Relaxed crystal structures

MnFeCo2 (Fm-3m), relaxed in OFR2:
{"group": "Fm-3m", "cell": {"a": 5.647}, "sites": [["Co", "8c", 0.25, 0.25, 0.25], ["Fe", "4a", 0, 0, 0], ["Mn", "4b", 0.5, 0.5, 0.5]]}

MnFeCo2 (Pmm2), relaxed in OFR2:
{"group": "Pmm2", "cell": {"a": 2.491, "b": 3.963, "c": 4.239}, "sites": [["Mn", "1a", 0, 0, 0], ["Fe", "1b", 0, 0.5, 0.3529], ["Co", "1c", 0.5, 0, 0.505], ["Co", "1d", 0.5, 0.5, 0.8402]]}
